Relaxed structures: P-4m2 AlGaAs2(100) [zincblende (110)] on I-42d CdSiAs2(110)

2 cells of AlGaAs2(100) on 1 of CdSiAs2(110), with [01-1] along [1-11]; the film is strained by +4.4% and −3.8% in the plane and +0.6% along its normal. The learned potential PET-MAD placed the film on the substrate, for up to three pairs of terminations. DFT then relaxed up to 6 Å on each side of the interface, with the rest of the substrate held and the rest of the film rigid, and the same atoms of each slab alone.

The interface (12 Al, 46 As, 11 Cd, 12 Ga and 11 Si atoms), relaxed in r2SCAN+rVV10:
92
Lattice="6.8707 0 0 -1.8043 6.6295 0 0 0 60.48" pbc="T T F"
As 2.677 6.015 7.383
As -0.189 2.437 7.879
Si 6.366 0.138 8.335
Cd 2.218 3.59 8.278
As -0.794 5.722 9.765
Si 5.933 3.349 9.922
Cd 1.731 6.607 9.853
As 3.702 2.596 10.182
As 0.249 2.643 11.872
Cd 0.019 0.017 12.058
Si 2.505 3.314 12.069
As 2.62 5.673 12.2
As 3.515 2.352 13.964
Si 3.435 0 14.133
Cd -0.902 3.315 14.133
As -0.618 5.935 14.301
As 2.818 5.935 16.05
Si 0 0 16.219
Cd 2.533 3.315 16.219
As 0.08 2.352 16.387
As -0.822 5.667 18.136
Cd 3.435 0 18.304
Si -0.902 3.315 18.304
As 3.72 2.62 18.473
As 0.285 2.62 20.222
Cd 0 0 20.39
Si 2.533 3.315 20.39
As 2.613 5.667 20.559
As 3.515 2.352 22.308
Si 3.435 0 22.476
Cd -0.902 3.315 22.476
As -0.618 5.935 22.645
As 2.826 5.917 24.365
Si 6.864 0.001 24.549
Cd 2.53 3.302 24.572
As 0.067 2.355 24.763
As -0.81 5.669 26.439
Cd 1.634 6.619 26.58
Si 5.938 3.326 26.677
As 3.696 2.601 26.845
As 0.27 2.631 28.633
Cd 5.05 6.617 28.658
Si 2.557 3.422 28.751
As 2.609 5.725 28.8
As 3.609 2.47 30.683
Al -0.902 3.395 30.709
Al 1.572 6.588 30.791
As -0.708 5.804 30.85
As 0.16 2.477 32.725
Ga 2.496 3.35 32.739
Ga 6.856 0.006 32.81
As 2.723 5.821 32.794
Al 3.405 0.021 34.787
As 3.617 2.486 34.753
Al 5.948 3.331 34.759
As -0.709 5.791 34.806
Ga 6.851 0.016 36.79
As 0.174 2.497 36.79
Ga 2.514 3.331 36.79
As 2.708 5.812 36.79
Al 3.406 0.011 38.8
As 3.622 2.471 38.8
Al 5.939 3.326 38.8
As -0.715 5.786 38.8
Ga 6.851 0.016 40.811
As 0.174 2.497 40.811
Ga 2.514 3.331 40.811
As 2.708 5.812 40.811
Al 3.406 0.011 42.821
As 3.622 2.471 42.821
Al 5.939 3.326 42.821
As -0.715 5.786 42.821
Ga 6.851 0.016 44.832
As 0.174 2.497 44.832
Ga 2.514 3.331 44.832
As 2.708 5.812 44.832
Al 3.406 0.011 46.842
As 3.622 2.471 46.842
Al 5.939 3.326 46.842
As -0.715 5.786 46.842
Ga 6.834 0.019 48.833
Ga 2.497 3.334 48.833
As 0.147 2.505 48.877
As 2.68 5.82 48.877
As 3.626 2.472 50.844
As -0.712 5.786 50.844
Al 3.415 0.008 50.959
Al 5.948 3.322 50.959
Ga 6.511 0.262 52.438
Ga 2.173 3.577 52.438
As 0.019 2.6 53.115
As 2.552 5.914 53.115

The strained slab of P-4m2 AlGaAs2(100) [zincblende (110)] alone (12 Al, 24 As and 12 Ga atoms), relaxed in r2SCAN+rVV10:
48
Lattice="6.8707 0 0 -1.8043 6.6295 0 0 0 35.84" pbc="T T F"
As 3.454 2.608 6.615
As -0.882 5.923 6.616
Al 3.079 0.27 7.257
Al 5.612 3.584 7.257
Ga 6.861 0.007 8.784
Ga 2.523 3.322 8.784
As 0.175 2.491 8.87
As 2.708 5.806 8.869
Al 3.399 0.028 10.89
As 3.6 2.499 10.86
Al 5.932 3.343 10.89
As -0.737 5.814 10.86
Ga 6.847 0.02 12.891
As 0.17 2.501 12.891
Ga 2.51 3.335 12.891
As 2.703 5.816 12.891
Al 3.401 0.015 14.902
As 3.618 2.475 14.901
Al 5.935 3.33 14.902
As -0.719 5.79 14.901
Ga 6.847 0.02 16.912
As 0.17 2.501 16.912
Ga 2.51 3.335 16.912
As 2.703 5.816 16.912
Al 3.401 0.015 18.923
As 3.618 2.475 18.922
Al 5.935 3.33 18.923
As -0.719 5.79 18.922
Ga 6.847 0.02 20.933
As 0.17 2.501 20.933
Ga 2.51 3.335 20.933
As 2.703 5.816 20.933
Al 3.401 0.015 22.944
As 3.618 2.475 22.944
Al 5.935 3.33 22.944
As -0.719 5.79 22.944
Ga 6.83 0.023 24.934
Ga 2.492 3.338 24.934
As 0.143 2.509 24.978
As 2.676 5.824 24.978
As 3.622 2.476 26.946
As -0.716 5.79 26.946
Al 3.411 0.012 27.061
Al 5.944 3.326 27.061
Ga 6.507 0.266 28.54
Ga 2.169 3.581 28.54
As 0.015 2.604 29.216
As 2.548 5.918 29.216

The interface (12 Al, 46 As, 11 Cd, 12 Ga and 11 Si atoms), relaxed in r2SCAN+rVV10:
92
Lattice="6.8707 0 0 -1.8043 6.6295 0 0 0 60.48" pbc="T T F"
As 2.677 6.015 7.386
As -0.189 2.437 7.881
Si 6.366 0.138 8.337
Cd 2.218 3.59 8.281
As -0.794 5.722 9.767
Si 5.933 3.349 9.925
Cd 1.731 6.607 9.855
As 3.702 2.596 10.185
As 0.249 2.643 11.874
Cd 0.019 0.017 12.061
Si 2.505 3.314 12.071
As 2.62 5.673 12.202
As 3.515 2.352 13.966
Si 3.435 0 14.135
Cd -0.902 3.315 14.135
As -0.618 5.935 14.303
As 2.818 5.935 16.052
Si 0 0 16.221
Cd 2.533 3.315 16.221
As 0.08 2.352 16.389
As -0.822 5.667 18.138
Cd 3.435 0 18.307
Si -0.902 3.315 18.307
As 3.72 2.62 18.475
As 0.285 2.62 20.224
Cd 0 0 20.393
Si 2.533 3.315 20.393
As 2.613 5.667 20.561
As 3.515 2.352 22.31
Si 3.435 0 22.479
Cd -0.902 3.315 22.479
As -0.618 5.935 22.647
As 2.822 5.916 24.37
Si 5.057 6.628 24.549
Cd 2.528 3.3 24.574
As 0.066 2.351 24.768
As -0.81 5.662 26.434
Cd 1.631 6.612 26.593
Si 5.936 3.321 26.684
As 3.692 2.597 26.844
As 0.265 2.616 28.639
Cd 5.044 6.612 28.638
Si 2.554 3.404 28.757
As 2.615 5.709 28.806
As 3.61 2.452 30.684
Ga -0.897 3.393 30.717
As -0.732 5.814 30.831
Ga 1.571 6.56 30.801
As 0.175 2.462 32.73
Al 2.499 3.33 32.734
As 2.731 5.792 32.801
Al 5.045 6.629 32.804
Ga 3.404 0.004 34.79
As 3.603 2.478 34.754
Ga 5.946 3.319 34.762
As -0.723 5.789 34.802
Al 6.839 0.006 36.786
As 0.185 2.466 36.786
Al 2.501 3.32 36.786
As 2.718 5.78 36.786
Ga 3.414 0.011 38.797
As 3.608 2.492 38.797
Ga 5.947 3.325 38.797
As -0.73 5.807 38.797
Al 6.839 0.006 40.807
As 0.185 2.466 40.807
Al 2.501 3.32 40.807
As 2.718 5.78 40.807
Ga 3.414 0.011 42.818
As 3.608 2.492 42.818
Ga 5.947 3.325 42.818
As -0.73 5.807 42.818
Al 6.839 0.006 44.828
As 0.185 2.466 44.828
Al 2.501 3.32 44.828
As 2.718 5.78 44.828
Ga 3.414 0.011 46.839
As 3.608 2.492 46.839
Ga 5.947 3.325 46.839
As -0.73 5.807 46.839
Al 6.836 0.021 48.838
Al 2.499 3.336 48.838
As 0.171 2.49 48.865
As 2.705 5.805 48.865
Ga 3.427 0.004 50.94
As 3.614 2.486 50.854
Ga 5.96 3.318 50.94
As -0.724 5.801 50.854
Al 6.518 0.259 52.472
Al 2.181 3.574 52.472
As 0.019 2.601 53.107
As 2.552 5.916 53.107

The strained slab of P-4m2 AlGaAs2(100) [zincblende (110)] alone (12 Al, 24 As and 12 Ga atoms), relaxed in r2SCAN+rVV10:
48
Lattice="6.8707 0 0 -1.8043 6.6295 0 0 0 35.84" pbc="T T F"
As 3.455 2.589 6.629
As -0.883 5.904 6.629
Ga 3.076 0.253 7.304
Ga 5.609 3.568 7.304
Al 2.511 3.31 8.784
Al 5.044 6.625 8.784
As 0.185 2.463 8.896
As 2.718 5.777 8.896
Ga 3.39 0.014 10.908
As 3.581 2.493 10.86
Ga 5.923 3.329 10.908
As -0.757 5.809 10.859
Al 6.833 0.004 12.895
As 0.179 2.465 12.895
Al 2.496 3.319 12.895
As 2.713 5.779 12.895
Ga 3.409 0.01 14.906
As 3.602 2.491 14.905
Ga 5.942 3.324 14.906
As -0.735 5.806 14.905
Al 6.833 0.004 16.916
As 0.179 2.465 16.916
Al 2.496 3.319 16.916
As 2.713 5.779 16.916
Ga 3.409 0.01 18.927
As 3.602 2.491 18.926
Ga 5.942 3.324 18.927
As -0.735 5.806 18.926
Al 6.833 0.004 20.937
As 0.179 2.465 20.937
Al 2.496 3.319 20.937
As 2.713 5.779 20.937
Ga 3.409 0.01 22.948
As 3.602 2.491 22.948
Ga 5.942 3.324 22.948
As -0.735 5.806 22.948
Al 6.831 0.02 24.946
Al 2.493 3.335 24.946
As 0.166 2.489 24.974
As 2.699 5.804 24.974
Ga 3.421 0.003 27.048
As 3.608 2.485 26.962
Ga 5.954 3.318 27.048
As -0.729 5.8 26.962
Al 6.513 0.258 28.581
Al 2.175 3.573 28.581
As 0.013 2.6 29.216
As 2.546 5.915 29.216
